Relaxed structures from a DFT study of interstitial H in amorphous Sn-Zn oxide (Sn:Zn = 1:2)

They can include metastable forms and reference structures, such as a clean host or a free molecule. Learned potentials proposed many of the starting structures, and made any amorphous part.

A periodic cell (HO88Sn22Zn44, charge +1), relaxed in r2SCAN:
155
Lattice="12.3162 0 0 0 12.3162 0 0 0 12.3162" pbc="T T T"
O 4.687 7.719 0.077
O 1.904 1.598 0.225
O 10.774 2.363 0.392
O 4.865 0.931 0.481
Zn 3.758 2.651 0.488
Zn 1.14 7.502 0.537
O 0.225 4.637 0.712
O 2.622 6.128 0.741
Zn 6.747 1.656 0.756
O 2.131 9.099 0.839
O 5.005 10.282 0.8
Zn 10.766 0.459 0.916
O 5.624 3.426 0.913
Sn 11.047 6.05 0.897
O 11.467 9.742 0.865
O 9.552 7.479 0.987
O 8.19 3.015 1.438
Sn 0.873 10.639 1.4
Sn 9.553 9.472 1.509
Sn 4.275 6.735 1.815
O 7.493 9.473 1.799
O 2.632 11.603 1.848
O 9.403 11.624 1.868
Zn 10.034 3.07 2.042
Sn 4.708 11.852 1.992
O 0.061 0.213 2.07
O 2.466 3.139 2.075
Zn 1.511 4.941 2.117
O 0.113 7.049 2.184
Sn 1.976 1.165 2.274
O 6.686 0.405 2.425
Sn 6.805 4.119 2.383
O 10.268 4.992 2.412
O 6.041 5.976 2.383
O 3.952 1.082 3.11
O 4.523 8.263 3.13
O 3.254 5.595 3.205
Zn 3.693 3.653 3.422
O 10.282 9.06 3.409
O 0.963 9.899 3.355
Sn 6.408 9.169 3.46
Sn 8.377 12.134 3.502
O 10.924 2.673 3.662
O 5.545 3.352 3.811
O 5.207 10.792 3.753
Sn 12.095 8.182 3.909
Zn 2.912 9.045 3.921
Zn 11.736 0.992 4.008
Zn 5.782 1.427 4.008
O 7.956 4.595 3.959
O 1.431 0.938 4.207
O 7.498 7.698 4.16
O 0.693 4.584 4.296
Sn 11.006 4.646 4.253
O 7.842 10.42 4.449
Zn 6.734 6.02 4.458
O 10.125 0.004 4.571
Zn 9.34 7.697 4.601
Zn 2.159 5.867 4.745
O 10.944 6.623 4.685
O 1.654 7.733 4.725
O 7.71 1.262 4.844
Zn 1.426 11.279 4.817
Zn 3.028 1.448 5.279
Zn 8.142 3.245 5.346
O 3.084 3.413 5.324
O 3.004 10.334 5.419
Zn 10.902 10.676 5.466
O 4.794 0.651 5.676
Zn 4.822 4.01 5.839
O 9.929 4.041 5.843
O 11.755 9.007 5.802
O 5.907 9.125 5.916
Sn 4.854 10.935 5.872
O 0.06 11.888 6.018
Zn 1.22 3.813 6.128
O 5.781 5.776 6.096
Zn 9.262 0.631 6.296
O 6.497 3.217 6.541
Sn 7.882 9.829 6.477
O 9.026 8.174 6.552
O 1.832 5.689 6.697
Zn 1.435 7.833 6.659
Zn 6.307 1.289 6.787
O 9.48 11.03 6.807
O 6.704 11.513 6.794
Zn 5.359 7.508 6.889
O 2.337 1.175 7.108
O 12.173 2.779 7.113
O 8.733 2.096 7.426
Sn 0.404 0.819 7.508
O 3.483 7.635 7.514
Zn 10.94 8.462 7.683
H 2.361 2.645 7.83
Sn 10.129 3.629 7.808
O 8.533 5.008 7.939
O 4.545 4.37 8
Sn 6.551 4.737 7.962
Zn 8.451 6.965 8.011
O 4.444 10.818 8
Zn 3.281 0.007 8.344
Sn 3.053 5.716 8.298
O 0.501 8.227 8.259
O 10.984 0.711 8.386
O 2.274 3.457 8.399
O 6.483 6.773 8.535
O 7.575 9.57 8.531
O 6.049 0.939 8.737
Zn 10.044 11.374 8.673
Zn 3.582 9.092 8.801
O 11.334 4.813 8.87
Sn 6.493 11.221 8.914
O 1.322 11.865 8.989
O 9.848 7.543 9.205
Zn 0.604 3.829 9.305
Zn 0.738 9.995 9.312
O 8.375 12.169 9.287
Sn 7.819 1.849 9.389
Zn 3.978 2.978 9.421
O 11.071 9.989 9.46
O 6.613 3.495 9.59
O 9.596 2.837 9.781
O 1.64 5.566 9.776
O 3.503 1.17 9.915
O 4.108 6.289 9.964
Zn 0.855 7.35 9.99
Zn 10.953 1.434 10.237
Zn 10.601 6.034 10.186
O 2.175 8.888 10.242
Zn 8.896 8.957 10.161
O 4.931 9.102 10.189
O 0.481 2.106 10.388
Sn 5.757 7.254 10.532
Sn 1.786 0.411 10.88
O 6.456 11.34 10.934
Zn 4.834 0.112 11.069
O 3.265 11.293 11.112
O 3.899 3.742 11.198
O 7.387 8.215 11.202
Zn 2.945 5.433 11.312
O 10.377 0.035 11.379
O 7.82 1.633 11.437
Zn 5.861 4.062 11.372
Zn 11.126 10.527 11.359
Zn 8.455 11.972 11.367
O 6.668 5.745 11.521
O 12.014 7.022 11.549
Zn 9.221 3.268 11.785
O 9.726 5.236 11.779
Sn 3.597 9.442 11.789
O 9.041 10.077 11.839
O 0.635 11.358 11.785
Zn 8.217 6.636 12.2
Zn 0.308 2.902 12.269
Zn 6.757 9.765 12.271

A periodic cell (HO88Sn22Zn44, charge +1), relaxed in HSE06:
155
Lattice="12.3162 0 0 0 12.3162 0 0 0 12.3162" pbc="T T T"
O 4.688 7.73 0.096
O 1.913 1.584 0.233
O 10.764 2.363 0.423
O 4.877 0.911 0.486
Zn 3.773 2.631 0.485
Zn 1.134 7.514 0.544
O 0.217 4.638 0.71
O 2.641 6.149 0.717
Zn 6.754 1.655 0.759
O 2.124 9.114 0.825
O 5.006 10.295 0.785
Zn 10.761 0.454 0.93
O 5.629 3.412 0.907
Sn 11.053 6.058 0.904
O 11.459 9.775 0.874
O 9.57 7.492 0.97
O 8.176 3.031 1.448
Sn 0.872 10.645 1.4
Sn 9.55 9.476 1.502
Sn 4.274 6.745 1.816
O 7.495 9.463 1.797
O 2.635 11.591 1.85
O 9.393 11.619 1.885
Zn 1.571 4.932 2.029
Sn 4.713 11.843 1.991
O 0.078 0.216 2.067
O 2.478 3.116 2.078
Zn 10.017 3.106 2.054
O 0.101 7.071 2.179
Sn 1.992 1.148 2.272
O 6.691 0.394 2.434
Sn 6.78 4.106 2.386
O 10.292 5.015 2.428
O 6.005 5.947 2.386
O 3.956 1.059 3.096
O 4.527 8.262 3.125
O 3.218 5.602 3.178
O 0.951 9.898 3.347
Zn 3.674 3.664 3.445
O 10.274 9.05 3.387
Sn 6.413 9.175 3.449
Sn 8.372 12.127 3.51
O 10.907 2.691 3.672
O 5.215 10.782 3.748
O 5.532 3.341 3.804
O 7.93 4.59 3.947
Sn 12.079 8.191 3.905
Zn 2.908 9.039 3.931
Zn 11.736 1.013 3.991
Zn 5.775 1.418 4
O 7.478 7.703 4.149
O 1.44 0.932 4.193
Sn 11.01 4.651 4.268
O 0.669 4.558 4.389
Zn 6.722 6.021 4.449
O 7.838 10.421 4.449
O 10.119 0.015 4.559
Zn 9.332 7.709 4.592
Zn 2.101 5.866 4.72
O 10.942 6.628 4.673
O 1.631 7.739 4.725
O 7.713 1.258 4.843
Zn 1.429 11.278 4.809
Zn 3.022 1.448 5.287
Zn 8.141 3.259 5.346
O 3.097 3.408 5.338
O 3.021 10.344 5.411
Zn 10.896 10.695 5.466
O 4.792 0.638 5.669
O 11.719 9.01 5.782
Zn 4.827 4.016 5.856
O 9.934 4.05 5.851
O 5.913 9.138 5.929
Sn 4.863 10.933 5.871
O 0.064 11.893 6.014
O 5.79 5.779 6.108
Zn 1.235 3.823 6.19
Zn 9.246 0.637 6.283
O 8.995 8.179 6.541
Sn 7.875 9.836 6.474
O 6.501 3.228 6.552
O 1.879 5.705 6.709
Zn 1.459 7.808 6.669
Zn 6.302 1.297 6.775
O 9.465 11.036 6.797
O 6.705 11.517 6.783
Zn 5.381 7.513 6.899
O 2.324 1.146 7.108
O 12.163 2.764 7.152
O 8.748 2.103 7.434
Sn 0.399 0.805 7.508
O 3.506 7.649 7.531
Zn 10.943 8.438 7.659
H 2.348 2.584 7.829
Sn 10.122 3.634 7.81
O 8.527 5.002 7.928
O 4.548 4.385 8.022
Sn 6.553 4.737 7.969
Zn 8.452 6.959 8.006
O 4.465 10.828 8
O 0.502 8.234 8.249
Sn 3.089 5.747 8.3
O 10.999 0.686 8.394
O 2.271 3.42 8.357
Zn 3.268 12.306 8.359
O 7.576 9.599 8.52
O 6.486 6.761 8.552
O 6.074 0.955 8.722
Zn 10.04 11.365 8.659
Zn 3.598 9.106 8.82
O 11.327 4.801 8.871
Sn 6.514 11.253 8.891
O 1.314 11.868 9
O 9.852 7.536 9.191
Zn 0.609 3.812 9.276
Zn 0.724 9.992 9.321
O 8.38 12.188 9.281
Sn 7.829 1.861 9.386
Zn 3.932 2.977 9.426
O 11.056 9.988 9.481
O 6.642 3.508 9.588
O 1.668 5.557 9.743
O 9.601 2.833 9.778
O 3.495 1.157 9.925
O 4.122 6.304 9.969
Zn 0.871 7.34 9.976
Zn 10.96 1.426 10.227
Zn 10.607 6.031 10.19
O 2.174 8.887 10.243
Zn 8.906 8.96 10.153
O 4.926 9.087 10.22
O 0.488 2.102 10.405
Sn 5.761 7.256 10.549
Sn 1.785 0.408 10.888
O 6.452 11.337 10.897
Zn 4.825 0.082 11.083
O 3.25 11.28 11.111
O 3.903 3.737 11.199
O 7.396 8.206 11.188
Zn 2.958 5.43 11.295
Zn 8.456 11.979 11.35
O 10.373 0.049 11.39
O 7.815 1.637 11.427
Zn 5.864 4.066 11.366
Zn 11.12 10.549 11.369
O 6.652 5.756 11.544
O 12.03 7.004 11.544
Zn 9.233 3.259 11.785
O 9.736 5.24 11.793
Sn 3.595 9.44 11.794
O 9.025 10.082 11.847
O 0.636 11.371 11.796
Zn 8.228 6.634 12.193
Zn 0.292 2.884 12.285
Zn 6.765 9.762 12.257

A periodic cell (HO88Sn22Zn44, net moment 1 μB), relaxed in r2SCAN:
155
Lattice="12.3162 0 0 0 12.3162 0 0 0 12.3162" pbc="T T T"
O 4.631 7.705 0.11
O 1.87 1.607 0.234
O 10.746 2.379 0.429
Zn 3.73 2.663 0.442
O 4.839 0.944 0.468
O 0.194 4.689 0.621
Zn 1.133 7.468 0.569
Zn 6.717 1.673 0.726
O 2.101 9.09 0.848
O 4.987 10.291 0.821
Zn 10.768 0.47 0.925
O 5.585 3.454 0.865
O 2.601 6.07 0.869
Sn 11 6.08 0.908
O 11.442 9.759 0.874
O 9.482 7.479 1.022
O 8.156 3.015 1.437
Sn 0.854 10.638 1.418
Sn 9.536 9.473 1.511
O 7.479 9.518 1.81
O 2.623 11.612 1.839
O 9.379 11.63 1.82
Sn 4.285 6.727 1.877
Sn 4.697 11.876 2.001
O 0.051 0.205 2.067
O 2.466 3.15 2.05
Zn 9.981 3.077 2.085
Zn 1.388 4.883 2.136
O 0.048 7.105 2.173
Sn 1.959 1.171 2.271
O 6.112 6.011 2.321
O 6.658 0.412 2.397
Sn 6.76 4.113 2.371
O 10.266 4.997 2.428
O 3.937 1.095 3.129
O 4.533 8.3 3.141
Zn 3.657 3.668 3.421
O 3.456 5.63 3.375
O 10.272 9.077 3.417
O 0.96 9.915 3.375
Sn 6.4 9.2 3.475
Sn 8.363 12.139 3.45
O 10.971 2.682 3.648
O 5.516 3.348 3.798
O 5.198 10.826 3.775
Sn 12.095 8.198 3.924
O 7.926 4.562 3.951
O 0.738 4.683 4.016
Zn 2.913 9.045 3.958
Zn 11.719 0.987 4.069
Zn 5.817 1.438 4.062
O 1.415 0.94 4.192
O 7.519 7.736 4.152
Sn 11.075 4.647 4.251
Zn 6.783 6.045 4.417
O 7.818 10.452 4.457
O 10.089 12.307 4.535
Zn 9.357 7.704 4.617
O 7.747 1.298 4.746
O 10.961 6.628 4.707
O 1.648 7.734 4.727
Zn 2.129 5.826 4.758
Zn 1.419 11.292 4.857
Zn 3.015 1.455 5.234
O 3.093 3.423 5.35
Zn 8.131 3.241 5.369
O 3.008 10.351 5.44
Zn 10.853 10.695 5.438
O 4.796 0.67 5.674
O 9.944 4.066 5.82
Zn 4.811 4.153 5.798
O 11.726 9.04 5.804
O 5.891 9.12 5.921
Sn 4.865 10.95 5.898
O 0 11.928 5.986
O 5.847 5.833 6.071
Zn 9.036 0.613 6.245
O 6.456 3.244 6.543
Sn 7.858 9.83 6.485
Zn 1.508 3.71 6.558
O 9.022 8.19 6.56
O 1.791 5.741 6.702
Zn 1.44 7.814 6.674
O 9.439 11.059 6.795
O 6.69 11.504 6.833
Zn 5.313 7.504 6.908
O 2.306 1.04 7.015
Zn 5.7 1.572 7.12
O 12.151 2.782 7.081
O 8.742 2.131 7.414
Sn 0.382 0.847 7.492
O 3.457 7.643 7.562
Zn 10.928 8.489 7.687
H 4.116 2.183 7.754
Sn 10.167 3.637 7.783
O 8.54 5.024 7.909
O 4.545 4.508 7.965
Sn 6.553 4.776 7.959
Zn 8.446 6.977 8.017
O 4.433 10.827 8.026
O 0.488 8.263 8.261
Zn 3.205 12.287 8.35
O 10.998 0.721 8.425
O 2.205 3.726 8.423
Sn 2.956 5.728 8.391
O 6.474 6.801 8.556
O 7.584 9.557 8.555
Zn 10.044 11.394 8.642
Zn 3.563 9.108 8.827
O 6.043 0.914 8.885
O 11.326 4.836 8.884
Sn 6.508 11.209 8.926
O 1.286 11.885 9.006
O 9.837 7.555 9.215
Zn 3.765 2.949 9.28
Zn 0.714 10.026 9.296
O 8.38 12.179 9.285
Sn 7.86 1.867 9.369
O 6.644 3.502 9.55
Zn 0.607 3.933 9.455
O 11.051 10.005 9.452
O 9.618 2.858 9.783
O 3.446 1.154 9.924
O 1.565 5.707 9.941
O 4.067 6.295 10.027
Zn 0.782 7.461 10.052
Zn 10.958 1.449 10.249
Zn 10.578 6.045 10.202
Zn 8.865 8.945 10.18
O 4.911 9.108 10.222
O 2.153 8.945 10.257
O 0.476 2.138 10.408
Sn 5.724 7.254 10.555
Sn 1.755 0.409 10.901
Zn 4.833 0.127 11.049
O 6.462 11.335 10.951
O 3.838 3.707 11.097
O 3.259 11.31 11.136
O 7.353 8.208 11.24
Zn 5.797 4.047 11.286
O 10.374 0.049 11.388
O 7.824 1.65 11.426
Zn 2.923 5.433 11.392
Zn 11.104 10.53 11.36
Zn 8.454 11.982 11.371
O 6.632 5.72 11.498
O 11.931 7.106 11.593
Zn 9.207 3.275 11.793
O 9.684 5.249 11.79
Sn 3.577 9.453 11.817
O 9.037 10.073 11.83
O 0.619 11.347 11.793
Zn 8.156 6.615 12.232
Zn 0.268 2.914 12.282
Zn 6.736 9.778 12.284

A periodic cell (HO88Sn22Zn44, net moment 1 μB), relaxed in HSE06:
155
Lattice="12.3162 0 0 0 12.3162 0 0 0 12.3162" pbc="T T T"
O 4.609 7.705 0.12
O 1.878 1.592 0.245
O 10.738 2.376 0.449
O 4.85 0.923 0.494
Zn 3.742 2.652 0.466
O 0.179 4.687 0.643
Zn 1.13 7.464 0.587
Zn 6.722 1.675 0.743
O 2.081 9.101 0.833
O 4.987 10.294 0.801
Zn 10.754 0.462 0.938
O 5.601 3.435 0.878
O 2.599 6.078 0.86
Sn 11.002 6.092 0.908
O 11.419 9.805 0.882
O 9.5 7.502 0.998
Sn 0.846 10.643 1.414
O 8.148 3.025 1.456
Sn 9.524 9.485 1.512
O 7.473 9.501 1.805
Sn 4.265 6.731 1.874
O 2.617 11.593 1.85
O 9.364 11.631 1.87
Sn 4.691 11.851 1.999
O 0.06 0.212 2.07
O 2.47 3.126 2.071
Zn 9.979 3.116 2.082
Zn 1.396 4.867 2.139
O 0.025 7.127 2.177
Sn 1.975 1.154 2.27
O 6.062 5.989 2.333
O 6.664 0.398 2.424
Sn 6.751 4.117 2.372
O 10.27 5.026 2.432
O 3.934 1.063 3.109
O 4.524 8.295 3.133
Zn 3.652 3.696 3.44
O 3.404 5.644 3.35
O 10.253 9.067 3.399
O 0.935 9.911 3.365
Sn 6.396 9.195 3.454
Sn 8.348 12.138 3.493
O 10.943 2.706 3.662
O 5.514 3.344 3.787
O 5.198 10.799 3.762
O 7.911 4.591 3.932
Sn 12.069 8.203 3.926
Zn 11.73 1.018 4.031
Zn 5.781 1.433 4.002
O 0.717 4.688 4.022
Zn 2.896 9.03 3.961
O 1.427 0.934 4.182
Sn 11.068 4.667 4.248
O 7.478 7.736 4.156
Zn 6.731 6.045 4.421
O 10.091 0.025 4.54
O 7.809 10.445 4.459
Zn 9.331 7.721 4.611
O 10.942 6.635 4.7
O 1.614 7.742 4.741
O 7.717 1.283 4.809
Zn 2.098 5.836 4.758
Zn 1.413 11.29 4.841
Zn 3.027 1.448 5.243
Zn 8.148 3.288 5.346
O 3.096 3.413 5.351
O 3.008 10.35 5.429
Zn 10.857 10.715 5.449
O 4.799 0.641 5.648
O 9.968 4.07 5.828
O 11.68 9.039 5.786
Zn 4.818 4.082 5.86
Sn 4.85 10.941 5.888
O 5.889 9.143 5.96
O 0.013 11.933 5.993
O 5.831 5.813 6.091
Zn 9.171 0.651 6.254
O 6.503 3.247 6.537
Sn 7.848 9.848 6.484
Zn 1.521 3.696 6.575
O 8.98 8.2 6.553
O 1.828 5.728 6.713
Zn 1.47 7.784 6.699
Zn 6.172 1.363 6.844
O 9.432 11.062 6.793
O 6.687 11.539 6.8
Zn 5.327 7.495 6.923
O 2.308 1.05 7.023
O 12.158 2.771 7.12
O 8.766 2.128 7.431
Sn 0.396 0.839 7.499
H 4.047 2.117 7.631
O 3.469 7.627 7.585
Zn 10.925 8.472 7.665
Sn 10.156 3.649 7.791
O 8.535 5.018 7.894
O 4.562 4.463 7.983
Sn 6.555 4.759 7.965
Zn 8.439 6.97 8.009
O 4.454 10.842 8.021
O 0.481 8.279 8.249
Zn 3.239 0.006 8.354
O 11.011 0.698 8.412
O 2.223 3.718 8.434
Sn 2.988 5.7 8.394
O 7.563 9.616 8.536
O 6.477 6.778 8.572
Zn 10.031 11.391 8.645
O 6.078 0.97 8.765
Zn 3.574 9.11 8.836
O 11.313 4.826 8.893
Sn 6.508 11.273 8.901
O 1.295 11.899 9.012
O 9.827 7.561 9.203
Zn 3.761 2.949 9.328
Zn 0.702 10.039 9.295
O 8.378 12.205 9.289
Sn 7.848 1.885 9.384
Zn 0.608 3.925 9.435
O 11.04 10.012 9.475
O 6.683 3.537 9.58
O 9.614 2.849 9.784
O 3.456 1.141 9.949
O 1.585 5.712 9.915
O 4.091 6.269 10.022
Zn 0.801 7.46 10.036
Zn 10.962 1.439 10.231
Zn 10.581 6.058 10.206
Zn 8.854 8.963 10.164
O 4.891 9.081 10.249
O 2.147 8.953 10.25
O 0.478 2.133 10.426
Sn 5.718 7.247 10.566
Sn 1.758 0.409 10.908
O 6.434 11.348 10.906
Zn 4.804 0.09 11.091
O 3.844 3.715 11.145
O 7.35 8.207 11.213
O 3.23 11.292 11.162
Zn 5.794 4.066 11.305
O 10.367 0.063 11.397
O 7.81 1.649 11.428
Zn 2.923 5.433 11.385
Zn 11.095 10.553 11.368
Zn 8.449 11.996 11.358
O 6.611 5.745 11.545
O 11.946 7.088 11.588
Zn 9.22 3.272 11.792
O 9.689 5.259 11.798
Sn 3.563 9.442 11.819
O 8.999 10.091 11.843
O 0.612 11.37 11.806
Zn 8.167 6.63 12.222
Zn 0.259 2.904 12.3
Zn 6.741 9.779 12.261

A periodic cell (HO88Sn22Zn44, charge -1), relaxed in r2SCAN:
155
Lattice="12.3162 0 0 0 12.3162 0 0 0 12.3162" pbc="T T T"
O 4.644 7.701 0.119
O 1.856 1.594 0.244
O 10.748 2.376 0.44
Zn 3.731 2.65 0.422
O 4.841 0.933 0.457
O 0.198 4.687 0.619
Zn 1.129 7.465 0.572
Zn 6.717 1.662 0.712
O 4.989 10.274 0.848
Zn 10.78 0.464 0.93
O 5.599 3.441 0.853
O 2.602 6.074 0.869
Sn 11 6.071 0.909
O 2.104 9.079 0.864
O 11.45 9.748 0.881
O 9.479 7.467 1.034
O 8.165 2.994 1.44
Sn 0.858 10.633 1.429
Sn 9.541 9.468 1.508
O 7.485 9.52 1.805
O 9.372 11.623 1.8
Sn 4.287 6.722 1.881
O 2.623 11.607 1.854
O 2.479 3.153 2.043
Sn 4.698 11.88 2.001
O 0.051 0.192 2.075
Zn 9.981 3.059 2.101
Zn 1.399 4.876 2.134
O 0.042 7.105 2.174
Sn 1.961 1.173 2.275
O 6.114 5.995 2.306
O 6.656 0.408 2.388
Sn 6.764 4.092 2.368
O 10.273 4.982 2.426
O 3.94 1.103 3.119
O 4.535 8.291 3.148
Zn 3.674 3.66 3.42
O 3.454 5.624 3.372
O 10.281 9.088 3.424
O 0.962 9.915 3.386
Sn 8.355 12.136 3.432
Sn 6.396 9.207 3.47
O 10.986 2.673 3.657
O 5.526 3.339 3.795
O 5.192 10.825 3.773
O 7.942 4.554 3.934
Sn 12.103 8.194 3.928
O 0.734 4.693 4.006
Zn 2.916 9.053 3.958
Zn 11.718 0.974 4.106
Zn 5.824 1.434 4.097
O 7.531 7.742 4.116
O 1.424 0.957 4.191
Sn 11.075 4.641 4.253
Zn 6.803 6.046 4.387
O 7.813 10.451 4.449
O 10.068 12.294 4.511
Zn 9.358 7.704 4.61
O 7.756 1.303 4.728
O 10.958 6.626 4.697
O 1.656 7.729 4.721
Zn 2.133 5.813 4.767
Zn 1.439 11.318 4.88
Zn 3.041 1.47 5.241
O 3.086 3.443 5.341
Zn 8.111 3.248 5.381
O 3.014 10.351 5.441
Zn 10.828 10.673 5.396
O 4.818 0.666 5.672
O 9.941 4.073 5.822
Zn 4.789 4.188 5.842
O 11.726 9.032 5.81
O 5.885 9.118 5.913
Sn 4.871 10.965 5.91
O 12.266 11.94 5.93
O 5.881 5.866 6.034
Zn 8.977 0.589 6.238
O 6.46 3.269 6.548
Sn 7.851 9.815 6.483
Zn 1.518 3.702 6.58
O 9.016 8.179 6.55
O 1.779 5.756 6.705
Zn 1.453 7.824 6.671
O 9.439 11.043 6.781
O 6.709 11.481 6.838
O 2.243 0.968 6.944
Zn 5.294 7.495 6.895
O 12.145 2.772 7.088
Zn 5.518 1.69 7.223
O 8.747 2.122 7.409
Sn 0.356 0.819 7.473
O 3.45 7.678 7.569
Zn 10.942 8.495 7.694
H 4.093 2.182 7.77
Sn 10.169 3.627 7.782
O 4.548 4.647 7.904
O 8.549 5.025 7.922
Sn 6.556 4.793 7.952
Zn 8.455 6.975 8.014
O 4.427 10.864 8.033
Zn 3.24 0.089 8.329
O 0.501 8.267 8.263
O 10.989 0.704 8.426
O 2.204 3.757 8.431
Sn 2.944 5.755 8.401
O 6.487 6.817 8.556
O 7.597 9.549 8.563
Zn 10.046 11.371 8.628
Zn 3.569 9.155 8.828
O 6.066 0.885 8.929
O 11.326 4.83 8.887
Sn 6.529 11.211 8.931
O 1.286 11.888 9.004
O 9.846 7.554 9.214
Zn 3.77 2.942 9.252
Zn 0.734 10.034 9.286
O 8.406 12.166 9.293
Sn 7.856 1.857 9.356
O 11.069 9.998 9.445
O 6.636 3.501 9.532
Zn 0.61 3.931 9.465
O 9.618 2.848 9.778
O 3.413 1.146 9.978
O 1.556 5.719 9.959
O 4.056 6.317 10.043
Zn 0.784 7.474 10.062
Zn 10.96 1.439 10.245
Zn 10.578 6.038 10.2
Zn 8.861 8.937 10.178
O 4.917 9.109 10.228
O 2.158 8.945 10.264
O 0.468 2.14 10.416
Sn 5.729 7.254 10.545
Sn 1.76 0.386 10.908
Zn 4.836 0.117 11.03
O 6.483 11.319 10.969
O 3.845 3.712 11.096
O 7.356 8.204 11.25
O 3.267 11.289 11.179
Zn 5.796 4.042 11.271
O 10.385 0.046 11.396
O 7.834 1.652 11.421
Zn 2.927 5.424 11.394
Zn 11.11 10.522 11.357
Zn 8.465 11.975 11.372
O 6.637 5.715 11.483
O 11.923 7.108 11.598
Zn 9.21 3.258 11.793
O 9.685 5.242 11.791
Sn 3.583 9.439 11.832
O 9.066 10.056 11.821
O 0.619 11.331 11.801
Zn 8.153 6.608 12.238
Zn 0.268 2.908 12.282
Zn 6.729 9.775 12.288

A periodic cell (HO88Sn22Zn44, charge -1), relaxed in HSE06:
155
Lattice="12.3162 0 0 0 12.3162 0 0 0 12.3162" pbc="T T T"
O 4.626 7.695 0.135
O 1.867 1.579 0.253
Zn 3.742 2.633 0.428
O 4.851 0.911 0.469
O 10.742 2.37 0.456
O 0.186 4.686 0.637
Zn 1.135 7.452 0.596
Zn 6.723 1.659 0.719
O 4.99 10.28 0.833
Zn 10.778 0.454 0.935
O 5.607 3.424 0.853
O 2.609 6.066 0.873
Sn 11.004 6.082 0.91
O 2.091 9.085 0.852
O 11.437 9.781 0.882
O 9.495 7.483 1.012
O 8.155 3.004 1.45
Sn 0.855 10.634 1.424
Sn 9.537 9.472 1.499
O 7.487 9.513 1.8
O 9.366 11.618 1.817
Sn 4.28 6.719 1.886
O 2.626 11.589 1.857
Sn 4.702 11.865 2.002
O 0.068 0.193 2.07
O 2.481 3.126 2.057
Zn 9.977 3.093 2.099
Zn 1.401 4.85 2.136
O 0.024 7.123 2.179
Sn 1.98 1.15 2.274
O 6.083 5.966 2.306
O 6.661 0.387 2.396
Sn 6.75 4.081 2.369
O 10.276 5.01 2.431
O 3.943 1.074 3.109
O 4.538 8.289 3.139
Zn 3.667 3.669 3.432
O 3.44 5.632 3.371
O 10.272 9.077 3.398
O 0.945 9.914 3.377
Sn 8.354 12.126 3.439
Sn 6.399 9.208 3.454
O 10.984 2.698 3.656
O 5.522 3.323 3.782
O 5.198 10.808 3.768
O 7.922 4.556 3.923
Sn 12.085 8.205 3.929
O 0.722 4.702 4.011
Zn 2.914 9.049 3.965
Zn 11.719 0.994 4.079
Zn 5.822 1.42 4.087
O 7.511 7.746 4.105
O 1.431 0.946 4.179
Sn 11.073 4.658 4.248
Zn 6.784 6.049 4.375
O 7.809 10.449 4.448
O 10.069 12.307 4.501
Zn 9.348 7.724 4.604
O 7.761 1.299 4.717
O 10.952 6.633 4.69
O 1.632 7.747 4.731
Zn 2.11 5.833 4.759
Zn 1.433 11.313 4.872
Zn 3.039 1.461 5.248
O 3.094 3.431 5.346
Zn 8.114 3.263 5.37
O 3.026 10.36 5.435
Zn 10.823 10.699 5.407
O 4.816 0.648 5.665
O 9.962 4.073 5.82
O 11.684 9.039 5.793
Zn 4.789 4.187 5.862
O 5.886 9.129 5.933
Sn 4.876 10.959 5.909
O 12.275 11.946 5.94
O 5.887 5.867 6.04
Zn 8.969 0.602 6.229
O 6.471 3.278 6.55
O 8.983 8.19 6.541
Sn 7.841 9.824 6.48
Zn 1.534 3.7 6.59
O 1.814 5.754 6.712
Zn 1.48 7.804 6.691
O 9.42 11.054 6.776
O 6.707 11.486 6.822
Zn 5.308 7.492 6.909
O 2.236 0.961 6.95
O 12.156 2.77 7.117
Zn 5.529 1.693 7.203
O 8.766 2.132 7.418
Sn 0.361 0.819 7.474
O 3.462 7.668 7.593
Zn 10.945 8.494 7.69
H 4.089 2.171 7.759
Sn 10.167 3.634 7.777
O 4.562 4.651 7.907
O 8.547 5.021 7.9
Sn 6.561 4.793 7.951
Zn 8.458 6.971 8.004
O 4.447 10.87 8.033
Zn 3.24 0.085 8.335
O 0.503 8.28 8.256
O 11.01 0.698 8.43
O 2.218 3.763 8.438
Sn 2.964 5.746 8.409
O 6.493 6.804 8.572
O 7.592 9.582 8.553
Zn 10.046 11.381 8.616
Zn 3.583 9.155 8.845
O 6.097 0.909 8.901
O 11.315 4.821 8.886
Sn 6.548 11.25 8.905
O 1.287 11.902 9.014
O 9.841 7.556 9.207
Zn 3.759 2.92 9.266
Zn 0.729 10.044 9.292
O 8.412 12.188 9.287
Sn 7.866 1.874 9.356
Zn 0.609 3.925 9.447
O 11.063 10.006 9.447
O 6.66 3.518 9.53
O 9.621 2.848 9.776
O 1.572 5.724 9.941
O 3.417 1.122 9.994
O 4.071 6.298 10.045
Zn 0.799 7.475 10.054
Zn 10.97 1.441 10.24
Zn 10.581 6.042 10.202
Zn 8.843 8.944 10.165
O 2.155 8.95 10.266
O 4.902 9.081 10.26
O 0.477 2.143 10.436
Sn 5.724 7.244 10.56
Sn 1.762 0.384 10.918
O 6.472 11.313 10.927
Zn 4.822 0.076 11.056
O 3.847 3.702 11.106
O 7.351 8.193 11.237
O 3.246 11.271 11.193
Zn 5.793 4.046 11.271
O 10.382 0.054 11.397
O 7.828 1.654 11.413
Zn 2.928 5.415 11.392
Zn 11.1 10.536 11.356
Zn 8.466 11.983 11.353
O 6.623 5.722 11.505
O 11.941 7.09 11.599
Zn 9.218 3.252 11.794
O 9.692 5.248 11.799
Sn 3.576 9.429 11.839
O 9.045 10.062 11.822
O 0.616 11.346 11.807
Zn 8.163 6.608 12.226
Zn 0.262 2.897 12.302
Zn 6.733 9.772 12.271
